Relaxed structures from a DFT study of CH2CCHC adsorbed on Ir(111)

They can include metastable forms and reference structures, such as a clean host or a free molecule. Learned potentials proposed many of the starting structures, and made any amorphous part.

A slab (C4H3Ir96), relaxed in rev-vdW-DF2 with the first 64 atoms held:
103
Lattice="10.9144 0 0 -5.4572 9.4522 0 0 0 27.5" pbc="T T F"
Ir 1.364 0.788 6
Ir 4.093 0.788 6
Ir 6.822 0.788 6
Ir 9.55 0.788 6
Ir 0 3.151 6
Ir 2.729 3.151 6
Ir 5.457 3.151 6
Ir 8.186 3.151 6
Ir -1.364 5.514 6
Ir 1.364 5.514 6
Ir 4.093 5.514 6
Ir 6.822 5.514 6
Ir -2.729 7.877 6
Ir 0 7.877 6
Ir 2.729 7.877 6
Ir 5.457 7.877 6
Ir 0 0 8.228
Ir 2.729 0 8.228
Ir 5.457 0 8.228
Ir 8.186 0 8.228
Ir -1.364 2.363 8.228
Ir 1.364 2.363 8.228
Ir 4.093 2.363 8.228
Ir 6.822 2.363 8.228
Ir -2.729 4.726 8.228
Ir 0 4.726 8.228
Ir 2.729 4.726 8.228
Ir 5.457 4.726 8.228
Ir -4.093 7.089 8.228
Ir -1.364 7.089 8.228
Ir 1.364 7.089 8.228
Ir 4.093 7.089 8.228
Ir 0 1.575 10.456
Ir 2.729 1.575 10.456
Ir 5.457 1.575 10.456
Ir 8.186 1.575 10.456
Ir -1.364 3.938 10.456
Ir 1.364 3.938 10.456
Ir 4.093 3.938 10.456
Ir 6.822 3.938 10.456
Ir -2.729 6.301 10.456
Ir 0 6.301 10.456
Ir 2.729 6.301 10.456
Ir 5.457 6.301 10.456
Ir -4.093 8.665 10.456
Ir -1.364 8.665 10.456
Ir 1.364 8.665 10.456
Ir 4.093 8.665 10.456
Ir 1.364 0.788 12.684
Ir 4.093 0.788 12.684
Ir 6.822 0.788 12.684
Ir 9.55 0.788 12.684
Ir 0 3.151 12.684
Ir 2.729 3.151 12.684
Ir 5.457 3.151 12.684
Ir 8.186 3.151 12.684
Ir -1.364 5.514 12.684
Ir 1.364 5.514 12.684
Ir 4.093 5.514 12.684
Ir 6.822 5.514 12.684
Ir -2.729 7.877 12.684
Ir 0 7.877 12.684
Ir 2.729 7.877 12.684
Ir 5.457 7.877 12.684
Ir -1.352 2.359 14.893
Ir 1.378 2.37 14.915
Ir 4.092 2.359 14.88
Ir 6.83 2.357 14.902
Ir -2.725 4.722 14.904
Ir 0.022 4.721 14.907
Ir 2.737 4.723 14.881
Ir 5.453 4.731 14.909
Ir -1.367 7.078 14.899
Ir 1.379 7.082 14.913
Ir 4.098 7.093 14.912
Ir 6.805 7.076 14.903
Ir -2.737 9.448 14.893
Ir 0.006 9.446 14.897
Ir 2.743 9.442 14.906
Ir 5.452 9.443 14.914
Ir 2.745 1.516 17.075
Ir 0.017 1.591 17.082
Ir 5.47 1.551 17.085
Ir 8.207 1.576 17.078
Ir 4.201 3.85 17.119
Ir -1.337 3.928 17.086
Ir 6.858 3.913 17.09
Ir -2.738 6.295 17.087
Ir -0.037 6.312 17.074
Ir 2.675 6.365 17.124
Ir -4.061 8.658 17.067
Ir -1.354 8.652 17.079
Ir 1.35 8.684 17.07
Ir 1.354 3.908 17.22
Ir 5.493 6.258 17.21
Ir 4.121 8.714 17.194
C 2.869 4.635 18.346
C 4.236 6.635 18.794
C 3.137 5.776 19.19
C 4.289 8.038 19.228
H 5.254 8.364 19.631
H 3.443 8.381 19.843
H 2.467 6.067 20.007

A slab (C4H3Ir96), relaxed in rev-vdW-DF2 with the first 64 atoms held:
103
Lattice="10.9144 0 0 -5.4572 9.4522 0 0 0 27.5" pbc="T T F"
Ir 1.364 0.788 6
Ir 4.093 0.788 6
Ir 6.822 0.788 6
Ir 9.55 0.788 6
Ir 0 3.151 6
Ir 2.729 3.151 6
Ir 5.457 3.151 6
Ir 8.186 3.151 6
Ir -1.364 5.514 6
Ir 1.364 5.514 6
Ir 4.093 5.514 6
Ir 6.822 5.514 6
Ir -2.729 7.877 6
Ir 0 7.877 6
Ir 2.729 7.877 6
Ir 5.457 7.877 6
Ir 0 0 8.228
Ir 2.729 0 8.228
Ir 5.457 0 8.228
Ir 8.186 0 8.228
Ir -1.364 2.363 8.228
Ir 1.364 2.363 8.228
Ir 4.093 2.363 8.228
Ir 6.822 2.363 8.228
Ir -2.729 4.726 8.228
Ir 0 4.726 8.228
Ir 2.729 4.726 8.228
Ir 5.457 4.726 8.228
Ir -4.093 7.089 8.228
Ir -1.364 7.089 8.228
Ir 1.364 7.089 8.228
Ir 4.093 7.089 8.228
Ir 0 1.575 10.456
Ir 2.729 1.575 10.456
Ir 5.457 1.575 10.456
Ir 8.186 1.575 10.456
Ir -1.364 3.938 10.456
Ir 1.364 3.938 10.456
Ir 4.093 3.938 10.456
Ir 6.822 3.938 10.456
Ir -2.729 6.301 10.456
Ir 0 6.301 10.456
Ir 2.729 6.301 10.456
Ir 5.457 6.301 10.456
Ir -4.093 8.665 10.456
Ir -1.364 8.665 10.456
Ir 1.364 8.665 10.456
Ir 4.093 8.665 10.456
Ir 1.364 0.788 12.684
Ir 4.093 0.788 12.684
Ir 6.822 0.788 12.684
Ir 9.55 0.788 12.684
Ir 0 3.151 12.684
Ir 2.729 3.151 12.684
Ir 5.457 3.151 12.684
Ir 8.186 3.151 12.684
Ir -1.364 5.514 12.684
Ir 1.364 5.514 12.684
Ir 4.093 5.514 12.684
Ir 6.822 5.514 12.684
Ir -2.729 7.877 12.684
Ir 0 7.877 12.684
Ir 2.729 7.877 12.684
Ir 5.457 7.877 12.684
Ir 2.731 0.015 14.908
Ir -1.355 2.366 14.896
Ir 1.37 2.369 14.912
Ir 4.093 2.362 14.902
Ir 6.823 2.361 14.894
Ir -2.726 4.733 14.893
Ir 0.004 4.742 14.916
Ir 2.741 4.724 14.896
Ir 5.463 4.73 14.876
Ir -4.094 7.093 14.904
Ir -1.356 7.089 14.916
Ir 1.371 7.067 14.921
Ir 4.085 7.074 14.91
Ir -0.004 9.443 14.901
Ir 2.726 9.436 14.894
Ir 5.459 9.447 14.903
Ir -0.037 1.536 17.08
Ir 5.521 1.534 17.083
Ir 8.202 1.561 17.078
Ir -1.409 3.921 17.07
Ir 1.267 3.912 17.132
Ir 4.184 3.9 17.138
Ir 6.82 3.938 17.075
Ir -2.741 6.296 17.08
Ir 5.459 6.284 17.075
Ir 4.088 8.632 17.079
Ir -4.087 8.673 17.081
Ir -1.375 8.682 17.083
Ir 1.376 8.674 17.075
Ir 2.753 1.544 17.245
Ir -0.046 6.325 17.188
Ir 2.759 6.276 17.208
C 2.837 3.214 18.408
C 1.776 5.422 18.802
C 1.944 4.028 19.194
C 0.597 6.18 19.238
H 0.802 7.187 19.616
H -0.126 5.633 19.862
H 1.334 3.606 20.002
